Relaxed structures: amorphous Al53Hf47 oxynitride with 42% N

A learned potential made each cell by melting and quenching, and DFT then relaxed it at 0 K.

A cell of the glass, with its volume free (Al21Hf20N25O34), relaxed in r2SCAN+rVV10:
100
Lattice="10.6504 0 0 0 10.6504 0 0 0 10.6504" pbc="T T T"
O 4.907 3.857 0.056
O 1.4 9.37 0.054
O 8.267 4.659 0.263
Hf 10.127 5.683 0.275
O 9.78 7.809 0.38
Al 4.828 2.078 0.471
Al 3.538 4.917 0.564
Al 10.027 0.597 0.854
O 6.222 9.284 0.869
N 8.792 1.912 1.091
Hf 4.593 7.845 1.052
O 0.957 1.387 1.322
Al 0.356 8.72 1.337
N 2.48 3.679 1.601
Hf 7.79 8.092 1.55
N 0.415 5.945 2.008
N 6.224 6.909 1.98
O 9.907 9.921 1.994
N 4.614 1.45 2.2
O 3.677 5.856 2.325
Al 1.948 5.171 2.606
O 1.421 8.278 2.565
O 4.067 9.035 2.601
O 7.437 9.713 2.841
Hf 8.257 2.408 2.903
Hf 2.475 2.056 2.957
Hf 5.601 10.414 3.2
N 6.525 3.934 3.259
N 9.001 7.747 3.309
Hf 5.492 5.693 3.391
Al 5.364 2.551 3.523
Al 2.57 9.19 3.456
O 1.962 0.167 3.6
Al 9.044 9.685 3.644
O 9.128 4.08 3.712
O 9.321 0.959 3.999
N 6.709 1.39 4.042
Hf 0.356 7.153 3.984
N 1.566 5.338 4.428
N 1.062 2.625 4.496
N 3.86 2.729 4.561
Al 7.654 4.501 4.703
O 2.187 8.212 4.893
O 10.46 9.342 4.885
N 6.85 6.114 5.018
Al 8.23 7.315 4.955
Hf 0.603 0.755 5.128
Hf 10.613 4.238 5.089
N 4.69 10.119 5.13
O 4.4 5.708 5.268
N 7.835 9.524 5.546
N 9.788 6.366 5.618
Hf 7.91 1.098 5.733
Hf 3.041 4.392 5.657
O 8.257 3.301 5.956
O 2.282 0.538 6.245
Hf 4.262 1.376 6.232
Hf 2.96 9.231 6.386
Al 9.476 9.441 6.428
Al 5.624 6.413 6.539
Hf 5.995 9.511 6.725
N 9.859 0.571 6.76
O 4.421 7.911 6.936
N 6.304 1.065 6.982
O 6.843 7.621 7.137
O 3.798 3.089 7.238
O 0.01 3.991 7.18
O 2.286 5.414 7.301
Al 9.73 6.432 7.48
Al 8.9 3.704 7.6
N 9.395 8.284 7.835
O 4.12 10.512 7.81
N 8.362 5.362 8.119
N 2.002 8.72 8.137
N 5.058 5.67 8.187
Al 1.097 4.677 8.541
Hf 3.28 6.807 8.472
Al 10.043 0.975 8.55
Al 6.84 1.811 8.621
O 6.205 3.426 8.638
Al 7.714 8.126 8.58
Al 4.45 3.944 8.674
O 6.805 9.634 8.711
N 8.666 2.273 8.753
O 1.13 1.227 9.018
N 0.412 6.363 8.999
Hf 0.263 8.403 9.215
Hf 6.88 5.307 9.417
Hf 2.684 10.41 9.354
O 2.706 4.174 9.455
O 9.785 10.448 9.872
N 0.08 3.845 10.04
O 7.342 7.235 10.047
O 6.032 1.179 10.111
Al 5.799 10.089 10.051
O 3.407 1.515 10.223
O 4.196 9.344 10.19
Al 9.03 3.098 10.404
N 3.566 6.599 10.451
Hf 1.649 2.621 10.557

A cell of the glass, with its volume free (Al23Hf19N25O35), relaxed in r2SCAN+rVV10:
102
Lattice="10.7478 0 0 0 10.7478 0 0 0 10.7478" pbc="T T T"
O 1.037 6.757 0.05
Al 9.241 9.263 0.111
Al 7.624 5.502 0.313
Hf 2.376 2.366 0.529
O 6.392 4.232 0.646
Hf 6.456 1.262 0.684
N 4.479 2.347 0.792
O 0.986 4.027 0.752
O 0.556 1.481 0.926
Al 10.311 2.964 0.884
N 5.355 10.312 0.912
N 0.118 9.291 0.986
O 9.191 5.772 1.087
Al 1.779 8.523 1.148
Al 5.27 5.6 1.167
N 6.669 6.801 1.268
O 8.294 8.721 1.616
Hf 0.65 5.79 1.912
Hf 6.038 8.69 1.932
O 2.204 7.171 2.241
O 9.084 0.819 2.32
Al 8.518 6.982 2.328
Hf 0.437 10.737 2.331
O 2.311 9.863 2.355
O 2.428 2.487 2.641
O 10.088 3.331 2.697
N 6.475 1.717 2.772
O 4.561 5.296 2.772
Hf 4.417 2.22 2.85
Al 8.487 9.99 2.872
O 10.192 6.872 3.134
Hf 8.26 2.516 3.358
N 4.62 8.123 3.439
Al 3.31 6.487 3.506
N 1.708 5.045 3.559
N 6.865 9.71 3.632
Al 3.44 9.569 3.665
N 9.974 9.676 3.829
O 4.213 0.46 3.906
N 7.479 4.286 3.857
Hf 0.956 3.164 3.965
Al 5.698 4.753 4.037
N 7.934 7.305 4.108
N 0.908 1.141 4.463
O 4.773 3.344 4.542
Hf 6.023 0.374 4.786
Hf 9.785 7.997 4.943
Al 7.753 5.681 4.951
Hf 6.171 8.065 4.956
Al 10.22 0.2 5.103
O 8.872 1.481 5.077
O 2.653 9.502 5.23
Al 1.506 5.621 5.311
N 5.935 5.979 5.389
N 3.133 6.474 5.424
O 0.579 7.045 5.801
Hf 1.991 0.502 6.142
N 0.768 4.052 6.067
N 6.428 1.81 6.338
O 3.351 2.045 6.306
Al 4.934 2.871 6.255
O 8.84 5.71 6.301
N 5.728 9.743 6.284
N 0.132 9.951 6.487
Al 8.276 1.917 6.673
O 8.69 8.403 6.69
Hf 2.037 8.231 6.772
Hf 4.463 5.986 6.913
Al 10.044 4.633 7.079
O 8.829 3.338 7.537
Hf 2.376 3.447 7.598
N 4.574 4.012 7.604
O 6.273 7.341 7.659
Al 5.154 8.744 7.766
Al 9.602 9.649 7.818
O 2.479 10.088 7.784
N 8.41 0.486 7.88
O 1.303 1.678 7.877
N 3.736 7.673 7.907
Hf 8.207 6.875 8.007
Hf 6.381 0.6 8.056
O 2.373 5.423 8.061
O 10.077 5.718 8.479
O 1.137 7.882 8.526
Al 1.463 0.229 8.936
O 5.128 10.007 8.994
Al 7.954 3.444 9.169
N 6.439 2.224 9.344
O 7.577 5.206 9.284
N 9.146 8.186 9.329
O 10.506 10.609 9.277
Al 10.66 7.079 9.441
O 2.883 3.154 9.522
Al 9.15 0.986 9.61
Hf 2.82 6.775 9.557
Hf 4.856 3.706 9.796
O 2.634 0.493 10.273
N 9.058 2.669 10.379
N 4.207 5.572 10.448
Al 4.008 10.078 10.422
O 8.111 10.712 10.634
O 3.126 8.566 10.698

A cell of the glass, with its volume free (Al21Hf20N25O34), relaxed in r2SCAN+rVV10:
100
Lattice="10.5175 0 0 0 10.5175 0 0 0 10.5175" pbc="T T T"
O 2.735 3.012 0.334
Hf 2.719 9.801 0.467
O 0.173 3.006 0.596
O 5.064 3.785 0.605
Hf 5.297 7.477 0.649
O 8.763 0.919 0.69
Al 4.325 2.1 0.663
Al 0.942 6.506 0.681
O 9.796 5.731 0.794
O 7.881 3.577 0.931
Al 3.484 4.702 1.037
N 1.044 0.363 1.076
N 6.232 0.933 1.24
N 1.567 8.165 1.214
O 7.045 6.448 1.265
N 9.131 8.245 1.536
Hf 7.789 9.781 1.458
Al 7.665 2.012 1.658
N 4.145 8.953 1.716
N 4.285 6.181 1.903
Hf 1.757 2.149 2.024
Hf 9.543 4.147 2.017
N 3.697 1.457 2.34
O 1.423 5.897 2.443
Hf 0.271 9.294 2.354
O 3.049 3.905 2.646
Hf 2.815 7.513 2.788
Hf 5.082 10.497 2.875
Hf 7.904 7.148 2.988
O 9.27 0.006 3.233
N 8.418 2.557 3.238
N 6.905 9.123 3.226
O 0.522 3.35 3.297
O 8.874 5.378 3.55
Al 4.901 5.698 3.581
Al 4.212 2.84 3.703
O 5.568 4.097 3.807
O 1.461 0.966 3.86
Al 2.021 4.803 3.869
N 1.476 8.749 4.047
O 6.155 6.818 4.111
N 5.564 1.609 4.345
Hf 10.029 1.722 4.296
O 3.328 6.12 4.386
N 9.276 7.873 4.513
Al 8.382 9.549 4.49
N 4.354 9.591 4.691
Al 2.465 10.162 4.731
Hf 7.056 2.984 4.846
Al 9.727 6.097 4.935
O 3.034 3.506 4.997
Al 5.88 8.391 4.971
O 0.895 5.586 5.073
Al 0.21 8.678 5.43
O 9.848 10.3 5.657
N 7.17 9.759 5.831
N 9.121 2.512 5.936
Hf 5.334 0.484 6.034
O 2.178 10.425 6.429
O 9.086 5.63 6.489
Al 1.797 6.269 6.474
N 6.78 4.193 6.621
Al 3.301 3.62 6.726
N 5.864 7.66 6.748
O 6.83 1.706 6.757
N 0.51 7.655 6.945
Hf 8.728 0.74 7.141
N 4.172 2.033 7.142
O 3.109 7.084 7.314
Al 7.217 8.736 7.398
Hf 8.674 3.882 7.549
N 2.097 4.707 7.555
Al 5.731 2.942 7.652
Hf 6.238 5.866 7.756
Al 4.423 8.128 7.811
Al 9.806 6.571 7.866
O 4.705 9.895 7.854
O 4.612 4.544 7.953
Hf 2.904 0.688 8.116
O 8.25 7.522 8.202
O 7.43 10.237 8.357
Al 0.646 8.726 8.491
O 10.15 10.208 8.543
O 9.12 2.167 8.625
O 10.126 4.908 8.634
Al 3.341 5.821 8.684
O 1.416 1.92 8.801
O 2.198 9.346 9.061
O 6.323 2.436 9.268
Hf 1.269 3.952 9.331
N 7.457 5.229 9.253
N 4.759 6.961 9.267
O 10.431 7.413 9.519
Hf 6.007 0.279 9.707
N 4.005 0.683 10.002
Hf 10.332 1.165 9.988
Al 6.634 3.942 10.285
N 2.288 5.514 10.254
Hf 8.405 7.053 10.315
N 6.795 8.859 10.474

A cell of the glass, with its volume free (Al23Hf19N25O35), relaxed in r2SCAN+rVV10:
102
Lattice="10.6026 0 0 0 10.6026 0 0 0 10.6026" pbc="T T T"
O 9.401 7.83 0.025
Hf 1.902 2.893 0.093
N 3.97 3.392 0.142
O 2.441 8.906 0.128
O 9.796 5.073 0.222
N 7.92 0.006 0.3
N 4.704 10.513 0.336
Al 4.719 1.776 0.515
N 10.518 2.071 0.501
O 3.554 6.452 0.744
O 1.622 4.82 0.752
Hf 7.817 8.628 0.928
Al 9.633 3.523 1.019
O 7.843 3.583 1.02
Al 2.546 10.51 1.001
Al 7.283 5.303 1.353
Hf 7.245 1.643 1.546
N 5.76 8.233 1.586
O 0.735 10.065 1.618
Al 10.107 5.886 1.807
O 2.273 1.617 1.863
Al 4.484 3.921 1.916
N 0.785 7.138 1.964
Al 2.371 6.025 2.055
Al 5.187 9.938 2.074
Al 0.19 1.124 2.152
N 5.263 2.196 2.253
O 8.403 6.338 2.263
N 5.818 5.154 2.404
O 3.487 9.915 2.583
N 8.943 1.259 2.652
O 9.945 4.2 2.658
Al 5.171 6.894 2.709
Al 0.14 8.717 2.683
N 8.884 8.875 2.759
N 2.971 4.317 3.009
O 6.504 0.137 3.099
N 3.45 6.988 3.37
Al 8.297 10.351 3.725
Hf 2.557 2.418 3.847
N 0.579 1.766 3.942
O 7.168 2.971 3.987
O 6.263 7.366 4.027
Al 5.843 1.719 4.069
Hf 9.326 2.785 4.11
Al 6.427 4.64 4.147
Hf 8.322 7.334 4.242
Hf 2.867 8.804 4.173
N 0.839 9.065 4.318
O 4.292 2.017 4.831
Hf 3.168 5.448 4.857
O 2.549 0.383 5.198
O 9.02 0.814 5.227
N 7.714 5.456 5.214
N 4.994 4.894 5.316
N 7.731 9.161 5.272
O 4.508 9.295 5.323
O 9.961 6.695 5.399
Al 6.052 8.469 5.351
Hf 0.57 0.341 5.55
O 2.104 3.753 5.564
O 6.279 0.973 5.731
Al 0.662 7.84 5.731
O 9.851 3.617 5.869
N 2.429 7.267 5.942
Al 7.736 0.141 6.284
Al 9.214 5.224 6.335
Hf 4.276 0.643 6.436
O 0.052 9.181 6.706
Hf 6.224 5.509 6.79
N 5.862 7.484 6.896
Hf 0.925 3.438 7.154
Hf 3.784 8.171 7.239
N 0.76 1.4 7.404
O 10.498 5.254 7.704
O 2.866 9.921 7.655
O 5.468 9.887 7.698
O 8.037 5.091 7.83
O 4.246 1.828 7.978
Al 6.949 8.523 7.979
O 8.61 7.749 8.054
Al 9.601 9.229 8.064
N 8.09 10.384 8.065
O 5.538 4.243 8.306
Al 1.618 0.196 8.573
N 2.273 3.927 8.743
Al 4.091 3.343 8.826
N 3.821 7.063 8.87
O 8.848 2.74 8.955
Hf 9.382 6.208 9.184
Hf 6.255 0.145 9.412
Hf 7.234 3.772 9.398
O 0.782 7.016 9.426
N 0.13 9.909 9.36
Hf 9.407 0.927 9.649
Hf 2.377 5.841 9.659
O 6.439 8.577 9.699
O 2.304 0.95 10.037
N 6.313 2.055 10.122
O 7.344 5.702 10.243
Hf 4.363 8.169 10.515
Al 0.638 8.478 10.523

A cell of the glass, with its volume free (Al21Hf20N25O34), relaxed in r2SCAN+rVV10:
100
Lattice="10.5582 0 0 0 10.5582 0 0 0 10.5582" pbc="T T T"
Al 6.508 2.296 0.105
O 0.244 5.922 0.117
Al 8.511 10.555 0.053
N 4.703 2.617 0.237
Hf 9.767 7.771 0.214
N 1.578 0.361 0.59
Al 3.326 1.328 0.768
N 7.218 3.958 0.948
N 1.109 8.287 0.88
O 1.861 2.964 0.99
Hf 5.102 4.569 0.998
Hf 4.841 8.594 1.144
N 7.498 1.155 1.152
Hf 2.041 6.497 1.215
O 9.785 3.256 1.506
N 9.369 9.727 1.523
O 5.608 6.549 1.764
O 8.892 6.668 1.799
Al 0.65 9.849 1.759
Al 8.134 2.76 2.033
Al 0.802 3.472 2.278
O 3.426 1.535 2.528
O 6.705 8.91 2.544
O 4.069 4.239 2.644
O 0.873 5.226 2.571
O 3.163 6.971 2.822
O 4.339 9.6 2.816
Hf 7.947 10.52 2.767
Al 10.036 6.145 3.145
Hf 7.193 6.714 3.072
N 1.282 10.045 3.394
Al 3.321 2.987 3.677
N 7.993 2.256 3.752
O 1.413 2.748 3.773
O 10.551 7.621 3.827
Hf 3.017 0.165 3.959
O 6.12 5.092 3.988
Hf 4.217 5.885 4.096
Al 5.491 9.166 4.114
N 8.705 5.608 4.254
O 9.077 10.345 4.504
N 6.503 7.739 4.779
O 6.343 0.019 4.874
O 4.057 1.87 4.855
O 3.154 4.423 4.907
Hf 0.286 9.169 4.873
Hf 7.479 3.986 5.007
O 4.028 9.362 5.243
Al 8.471 1.396 5.352
Al 0.838 2.274 5.395
O 1.594 0.637 5.689
Al 5.38 1.309 5.851
Al 8.865 6.442 5.939
N 9.663 2.7 6.055
Hf 7.641 9.224 6.09
N 4.213 6.57 6.18
O 1.626 8.192 6.17
N 6.75 2.462 6.3
Al 6.025 6.904 6.43
Al 3.377 8.212 6.38
N 9.41 8.232 6.498
O 10.352 5.794 6.647
Al 2.882 4.58 6.652
N 7.348 5.611 6.68
N 1.779 3.041 6.815
N 8.407 0.323 6.951
Al 2.375 1.207 7.287
Al 0.739 7.15 7.322
N 4.292 0.876 7.402
Hf 10.54 3.986 7.45
N 6.397 8.461 7.549
O 2.039 5.874 7.724
O 4.125 4.352 7.889
Hf 7.949 2.089 8.043
Hf 9.837 9.844 8.129
O 3.566 8.51 8.164
N 1.26 0.15 8.4
Al 7.239 5.06 8.449
Hf 4.681 2.567 8.629
N 8.81 3.956 8.604
Hf 5.176 9.932 8.73
Hf 3.866 6.357 8.785
O 0.524 8.091 8.816
O 6.465 3.483 8.989
O 5.857 6.199 9.014
Al 7.183 7.761 9.149
O 6.405 1.066 9.151
O 2.709 2.284 9.217
N 9.357 1.084 9.394
O 0.585 3.7 9.455
N 8.6 9.01 9.543
O 8.261 6.336 9.63
Hf 0.72 1.567 9.823
Hf 2.164 9.309 9.852
Al 2.265 3.821 10.078
O 6.128 8.683 10.226
Hf 9.243 4.627 10.486
N 3.309 5.217 10.482
O 3.446 7.63 10.524
N 4.043 10.241 10.465

A cell of the glass, with its volume free (Al23Hf19N25O35), relaxed in r2SCAN+rVV10:
102
Lattice="10.6532 0 0 0 10.6532 0 0 0 10.6532" pbc="T T T"
N 6.593 4.993 0.206
Al 7.174 0.702 0.448
O 9.111 4.316 0.369
Hf 0.441 4.504 0.436
Hf 10.571 8.928 0.537
Hf 1.693 1.512 0.596
O 4.233 3.812 0.55
N 0.072 6.726 0.71
O 3.6 1.43 0.877
Hf 4.734 5.659 1.273
O 5.629 0.5 1.449
Al 5.066 2.356 1.424
N 0.406 0.151 1.454
Al 9.465 1.037 1.571
Al 7.711 4.537 1.644
N 2.237 8.762 1.62
O 5.493 7.569 1.669
O 8.145 10.529 1.723
O 0.762 3.103 1.813
Hf 4.521 9.386 2.001
O 6.718 3.031 2.193
N 2.98 5.521 2.373
N 9.778 8.652 2.426
Al 10.232 6.852 2.522
N 9.201 5.273 2.914
O 6.151 5.384 2.919
Al 2.554 7.21 2.862
O 9.329 1.968 3.032
O 4.091 2.802 3.031
Al 8.167 9.275 3.068
O 6.295 9.322 3.229
Hf 0.937 9.582 3.206
Hf 10.407 3.61 3.693
Al 3.024 4.229 3.658
O 3.295 10.539 3.67
Hf 5.907 7.25 3.801
N 0.974 7.429 3.776
N 3.949 8.015 3.784
Hf 6.034 3.503 4.083
Al 3.859 1.462 4.181
O 5.654 1.367 4.329
N 1.603 3.39 4.403
N 7.926 7.617 4.431
O 0.472 0.435 4.512
Al 9.426 1.067 4.596
Al 8.515 5.842 4.609
Al 6.406 10.492 4.589
N 8.223 10.377 4.693
O 4.398 4.52 4.839
Al 3.62 9.298 5.02
N 7.351 4.533 5.246
N 9.713 2.651 5.516
Al 0.564 7.221 5.537
O 10.076 5.736 5.556
O 5.28 9.589 5.656
Al 8.599 8.855 5.757
O 3.283 1.565 5.852
O 5.62 6.884 5.875
Hf 1.143 1.98 5.96
N 10.303 8.607 6.319
O 2.456 9.345 6.287
O 5.76 2.843 6.426
Hf 5.386 5.009 6.599
Hf 7.954 3.199 6.811
O 1.681 6.521 6.764
Al 5.813 8.348 6.847
Al 4.489 1.814 7.11
O 1.453 3.529 7.21
N 7.488 9.001 7.292
Hf 0.098 5.065 7.4
N 0.408 0.827 7.587
Hf 0.946 9.529 7.56
O 8.063 1.379 7.774
O 5.3 0.446 7.856
N 3.949 4.775 8.05
N 6.782 4.568 8.088
O 4.731 7.884 8.14
Al 7.038 10.645 8.088
N 9.345 3.802 8.227
Hf 2.998 6.604 8.367
N 9.595 6.576 8.504
Al 8.51 8.131 8.629
O 3.764 2.32 8.69
Al 2.386 3.632 8.708
Hf 9.926 1.927 8.887
N 1.446 5.305 9.247
N 1.593 8.193 9.238
Hf 8.105 5.325 9.428
Hf 5.377 3.903 9.52
O 9.567 9.258 9.512
Al 0.423 6.817 9.567
O 7.174 7.352 9.553
O 2.375 0.07 9.84
N 1.002 2.785 9.847
O 6.726 10.318 9.77
Hf 4.579 0.514 9.878
Al 5.455 7.826 9.854
O 4.206 6.524 10.18
O 5.995 2.091 10.336
Al 2.657 9.049 10.456
O 8.826 1.513 10.634
N 4.452 9.218 10.551
